Relaxed structures: Fm-3m Rh(100) on C2/m CuAl(001)

10 cells of Rh(100) on 3 of CuAl(001), with [021] along [1-30]; the film is strained by +1.6% and −0.6% in the plane and −0.3% along its normal. The learned potential PET-MAD placed the film on the substrate, for up to three pairs of terminations. DFT then relaxed up to 6 Å on each side of the interface, with the rest of the substrate held and the rest of the film rigid, and the same atoms of each slab alone.

The strained slab of Fm-3m Rh(100) alone (Rh70), relaxed in r2SCAN+rVV10:
70
Lattice="6.0933 5.966 0 -6.0933 5.966 0 0 0 25.6" pbc="T T F"
Rh -0.98 2.075 7.205
Rh 2.676 3.268 7.205
Rh 0.239 4.461 7.205
Rh -2.199 5.654 7.205
Rh 3.895 5.654 7.205
Rh -4.636 6.848 7.205
Rh 1.457 6.848 7.205
Rh -0.98 8.041 7.205
Rh 2.676 9.234 7.205
Rh 0.239 10.427 7.205
Rh 0.847 2.671 9.023
Rh -1.59 3.865 9.023
Rh -4.027 5.058 9.023
Rh 2.066 5.058 9.023
Rh -0.371 6.251 9.023
Rh 5.722 6.251 9.023
Rh -2.809 7.444 9.023
Rh 3.285 7.444 9.023
Rh 0.847 8.637 9.023
Rh -1.59 9.831 9.023
Rh -0.981 2.075 10.913
Rh 2.675 3.268 10.913
Rh 0.238 4.461 10.913
Rh -2.199 5.655 10.913
Rh 3.894 5.655 10.913
Rh -4.636 6.848 10.913
Rh 1.457 6.848 10.913
Rh -0.981 8.041 10.913
Rh 2.675 9.234 10.913
Rh 0.238 10.427 10.913
Rh 0.847 2.672 12.8
Rh -1.59 3.865 12.8
Rh -4.027 5.058 12.8
Rh 2.066 5.058 12.8
Rh -0.371 6.252 12.8
Rh 5.722 6.252 12.8
Rh -2.809 7.445 12.8
Rh 3.285 7.445 12.8
Rh 0.847 8.638 12.8
Rh -1.59 9.831 12.8
Rh -0.98 2.075 14.686
Rh 2.676 3.268 14.686
Rh 0.238 4.462 14.686
Rh -2.199 5.655 14.686
Rh 3.894 5.655 14.686
Rh -4.636 6.848 14.686
Rh 1.457 6.848 14.686
Rh -0.98 8.041 14.686
Rh 2.676 9.234 14.686
Rh 0.238 10.428 14.686
Rh 0.847 2.67 16.572
Rh -1.59 3.863 16.572
Rh -4.027 5.056 16.572
Rh 2.066 5.056 16.572
Rh -0.371 6.25 16.572
Rh 5.722 6.25 16.572
Rh -2.809 7.443 16.572
Rh 3.285 7.443 16.572
Rh 0.847 8.636 16.572
Rh -1.59 9.829 16.572
Rh -0.978 2.073 18.367
Rh 2.678 3.266 18.367
Rh 0.24 4.459 18.367
Rh -2.197 5.653 18.367
Rh 3.896 5.653 18.367
Rh -4.634 6.846 18.367
Rh 1.459 6.846 18.367
Rh -0.978 8.039 18.367
Rh 2.678 9.232 18.367
Rh 0.24 10.425 18.367

The interface (Al45Cu45Rh70), relaxed in r2SCAN+rVV10:
160
Lattice="6.0933 5.966 0 -6.0933 5.966 0 0 0 43.2" pbc="T T F"
Cu -0.001 2.421 7.434
Cu -2.032 8.387 7.434
Cu 2.03 8.387 7.434
Cu -2.035 4.031 7.481
Cu 2.027 4.031 7.481
Cu -0.004 9.997 7.481
Al -0.003 0.181 8.56
Al -2.033 2.011 8.632
Al 2.029 2.011 8.632
Al -2.034 6.147 8.56
Al 2.028 6.147 8.56
Al -0.002 7.977 8.632
Al -4.068 4.26 8.97
Al -0.006 4.26 8.97
Al 4.056 4.26 8.97
Cu -0.002 1.959 10.297
Cu -4.064 6.312 10.3
Cu -0.002 6.312 10.3
Cu 4.061 6.312 10.3
Cu -2.034 7.925 10.297
Cu 2.029 7.925 10.297
Al -2.031 5.558 11.52
Al 2.031 5.558 11.52
Al 0 11.524 11.52
Al -2.032 2.704 11.573
Al 2.03 2.704 11.573
Cu -4.065 4.131 11.562
Cu -0.003 4.131 11.562
Cu 4.059 4.131 11.562
Al -0.001 8.67 11.573
Cu -4.062 6.315 12.827
Cu 0 6.315 12.827
Cu 4.062 6.315 12.827
Cu 0 1.987 12.895
Cu -2.031 7.953 12.895
Cu 2.031 7.953 12.895
Al -4.062 4.069 14.139
Al 0 4.069 14.139
Al 4.062 4.069 14.139
Al 0 0.113 14.354
Al -2.031 6.079 14.354
Al 2.031 6.079 14.354
Al -2.031 2.123 14.57
Al 2.031 2.123 14.57
Al 0 8.088 14.57
Cu -2.031 4.204 15.814
Cu 2.031 4.204 15.814
Cu 0 10.17 15.814
Cu -4.062 5.842 15.881
Cu 0 5.842 15.881
Cu 4.062 5.842 15.881
Al 0 3.508 17.134
Al -2.031 9.474 17.134
Al 2.031 9.474 17.134
Al 0 0.62 17.185
Cu -2.031 2.064 17.159
Cu 2.031 2.064 17.159
Al -2.031 6.586 17.185
Al 2.031 6.586 17.185
Cu 0 8.03 17.159
Cu -2.007 4.275 18.421
Cu -4.053 5.862 18.416
Cu 0.001 10.212 18.427
Cu 2.022 4.24 18.454
Cu 4.007 5.884 18.48
Cu 0.033 5.773 18.566
Al 1.961 1.95 19.645
Al 0.105 7.957 19.692
Al -2.109 2.117 19.761
Al 4.013 3.992 19.965
Al -3.973 4.212 20.054
Al 5.98 6.01 20.073
Al -2.039 6.079 20.141
Al 2.08 5.972 20.344
Al -0.123 4.411 20.767
Cu -0.091 2.091 21.032
Cu 2.03 8.251 21.268
Cu -0.011 9.892 21.312
Cu -1.751 8.051 21.359
Cu 2.099 3.388 21.481
Cu -1.998 3.518 22.526
Cu -1.075 5.917 22.627
Cu 5.515 6.098 22.669
Cu 1.396 5.219 22.764
Al -4.382 4.746 22.915
Al 3.072 7.089 23
Al -3.3 7.258 23.006
Al 0.343 8.151 23.012
Al -2.052 9.912 22.955
Al 0.358 2.614 23.195
Rh 2.263 8.966 24.517
Rh -0.172 10.216 24.539
Rh 2.251 3.164 24.556
Rh -2.647 5.407 24.612
Rh -5.054 6.627 24.602
Rh -1.457 7.823 24.555
Rh -1.403 1.88 24.671
Rh -0.267 4.36 24.671
Rh 3.47 5.483 24.714
Rh 1.015 6.63 24.759
Rh 0.428 2.493 26.508
Rh -2.034 3.663 26.513
Rh -4.462 4.85 26.508
Rh 5.298 6.054 26.512
Rh -3.26 7.252 26.484
Rh 0.412 8.471 26.505
Rh -1.999 9.613 26.526
Rh 1.638 4.845 26.552
Rh -0.842 6.093 26.56
Rh 2.828 7.263 26.562
Rh -1.412 1.882 28.38
Rh 2.246 3.063 28.388
Rh -0.208 4.267 28.382
Rh -2.65 5.467 28.38
Rh 3.464 5.457 28.392
Rh -5.074 6.653 28.38
Rh 1.013 6.659 28.395
Rh -1.418 7.854 28.401
Rh 2.23 9.053 28.396
Rh -0.199 10.243 28.396
Rh 0.409 2.48 30.277
Rh -2.028 3.673 30.277
Rh -4.466 4.866 30.277
Rh 1.628 4.866 30.277
Rh -0.81 6.059 30.277
Rh 5.284 6.059 30.277
Rh -3.247 7.253 30.277
Rh 2.846 7.253 30.277
Rh 0.409 8.446 30.277
Rh -2.028 9.639 30.277
Rh -1.419 1.883 32.164
Rh 2.237 3.076 32.164
Rh -0.2 4.27 32.164
Rh -2.637 5.463 32.164
Rh 3.456 5.463 32.164
Rh -5.075 6.656 32.164
Rh 1.019 6.656 32.164
Rh -1.419 7.849 32.164
Rh 2.237 9.042 32.164
Rh -0.2 10.236 32.164
Rh 0.409 2.478 34.05
Rh -2.028 3.671 34.05
Rh -4.466 4.864 34.05
Rh 1.628 4.864 34.05
Rh -0.81 6.058 34.05
Rh 5.284 6.058 34.05
Rh -3.247 7.251 34.05
Rh 2.846 7.251 34.05
Rh 0.409 8.444 34.05
Rh -2.028 9.637 34.05
Rh -1.417 1.881 35.845
Rh 2.239 3.074 35.845
Rh -0.198 4.268 35.845
Rh -2.635 5.461 35.845
Rh 3.458 5.461 35.845
Rh -5.072 6.654 35.845
Rh 1.021 6.654 35.845
Rh -1.417 7.847 35.845
Rh 2.239 9.04 35.845
Rh -0.198 10.234 35.845

The interface (Al45Cu45Rh70), relaxed in r2SCAN+rVV10:
160
Lattice="6.0933 5.966 0 -6.0933 5.966 0 0 0 43.2" pbc="T T F"
Al -0.003 0.045 7.588
Al -2.037 2.29 7.597
Al 2.025 2.29 7.597
Al -2.034 6.011 7.588
Al 2.028 6.011 7.588
Al -0.006 8.256 7.597
Al -4.069 4.137 7.953
Al -0.007 4.137 7.953
Al 4.056 4.137 7.953
Cu -0.003 1.963 9.189
Cu -4.064 6.32 9.152
Cu -0.002 6.32 9.152
Cu 4.061 6.32 9.152
Cu -2.034 7.929 9.189
Cu 2.028 7.929 9.189
Al -2.033 2.708 10.499
Al 2.029 2.708 10.499
Cu -4.066 4.15 10.529
Cu -0.004 4.15 10.529
Cu 4.058 4.15 10.529
Al -2.033 5.584 10.463
Al 2.029 5.584 10.463
Al -0.002 8.674 10.499
Al -0.002 11.55 10.463
Cu -0.002 1.979 11.812
Cu -4.064 6.332 11.788
Cu -0.002 6.332 11.788
Cu 4.06 6.332 11.788
Cu -2.033 7.945 11.812
Cu 2.029 7.945 11.812
Al -4.062 4.069 13.059
Al 0 4.069 13.059
Al 4.062 4.069 13.059
Al 0 0.113 13.275
Al -2.031 6.079 13.275
Al 2.031 6.079 13.275
Al -2.031 2.123 13.49
Al 2.031 2.123 13.49
Al 0 8.088 13.49
Cu -2.031 4.204 14.734
Cu 2.031 4.204 14.734
Cu 0 10.17 14.734
Cu -4.062 5.842 14.802
Cu 0 5.842 14.802
Cu 4.062 5.842 14.802
Al 0 0.62 16.106
Cu -2.031 2.064 16.08
Cu 2.031 2.064 16.08
Al 0 3.508 16.054
Al -2.031 6.586 16.106
Al 2.031 6.586 16.106
Cu 0 8.03 16.08
Al -2.031 9.474 16.054
Al 2.031 9.474 16.054
Cu -2.031 4.252 17.358
Cu 2.031 4.252 17.358
Cu -4.062 5.889 17.425
Cu 0 5.889 17.425
Cu 4.062 5.889 17.425
Cu 0 10.218 17.358
Al -1.848 2.045 18.593
Al -0.28 7.945 18.624
Al 2.14 2.144 18.668
Al 2.046 9.671 18.822
Al 0.036 4.035 18.961
Al -5.965 6.057 19.034
Al 1.911 6.17 19.102
Al 3.926 4.31 19.259
Al -2.22 5.881 19.271
Cu -0.044 9.769 20.139
Cu -0.015 2.128 20.429
Cu -1.929 8.097 20.466
Cu -1.89 3.64 20.652
Cu 1.931 4.005 20.715
Cu -4.032 6.91 20.758
Cu 1.156 7.861 20.895
Al -0.184 5.647 21.092
Al 3.618 6.997 21.056
Al -4.08 4.492 21.326
Cu 5.843 5.789 21.434
Cu 0.333 3.795 22.626
Cu 1.662 6.183 22.623
Cu -3.362 8.6 22.623
Cu -2.088 5.062 22.698
Cu 2.796 8.619 22.709
Cu 0.235 9.699 22.713
Cu -0.904 1.674 22.771
Al 3.938 4.901 22.792
Al -0.971 7.515 22.837
Al -4.565 6.397 23.047
Rh -0.271 5.648 24.414
Rh 5.751 5.66 24.433
Rh -3.946 4.446 24.451
Rh 2.137 4.453 24.483
Rh 3.353 6.846 24.481
Rh -2.713 6.866 24.537
Rh 0.935 8.026 24.497
Rh -1.528 9.228 24.538
Rh 0.906 2.154 24.583
Rh -1.51 3.297 24.552
Rh 1.533 6.251 26.346
Rh 0.32 9.841 26.336
Rh -0.921 1.479 26.351
Rh 2.744 2.687 26.377
Rh 0.289 3.904 26.411
Rh -2.126 5.078 26.358
Rh 3.944 5.073 26.378
Rh -4.574 6.25 26.363
Rh -0.865 7.432 26.372
Rh 2.755 8.646 26.374
Rh 0.912 2.075 28.243
Rh -1.523 3.276 28.247
Rh -3.952 4.473 28.228
Rh -2.737 6.86 28.241
Rh 3.355 6.854 28.248
Rh 0.929 8.054 28.242
Rh -1.509 9.24 28.231
Rh -0.301 11.624 28.228
Rh 2.136 4.469 28.252
Rh -0.301 5.673 28.254
Rh -0.908 1.487 30.13
Rh 0.31 3.874 30.13
Rh -2.127 5.067 30.13
Rh 3.966 5.067 30.13
Rh -4.564 6.26 30.13
Rh 1.529 6.26 30.13
Rh -0.908 7.453 30.13
Rh -3.346 8.646 30.13
Rh 2.748 8.646 30.13
Rh 0.31 9.84 30.13
Rh 0.92 2.084 32.017
Rh -1.517 3.277 32.017
Rh -3.955 4.47 32.017
Rh 2.139 4.47 32.017
Rh -0.299 5.663 32.017
Rh -2.736 6.856 32.017
Rh 3.357 6.857 32.017
Rh 0.92 8.05 32.017
Rh -1.517 9.243 32.017
Rh -0.299 11.629 32.017
Rh -0.908 1.485 33.903
Rh 0.31 3.872 33.903
Rh -2.127 5.065 33.903
Rh 3.966 5.065 33.903
Rh -4.564 6.258 33.903
Rh 1.529 6.258 33.903
Rh -0.908 7.451 33.903
Rh -3.346 8.645 33.903
Rh 2.748 8.645 33.903
Rh 0.31 9.838 33.903
Rh 0.922 2.082 35.698
Rh -1.515 3.275 35.698
Rh -3.952 4.468 35.698
Rh 2.141 4.468 35.698
Rh -0.297 5.661 35.698
Rh -2.734 6.854 35.698
Rh 3.359 6.854 35.698
Rh 0.922 8.048 35.698
Rh -1.515 9.241 35.698
Rh -0.297 11.627 35.698
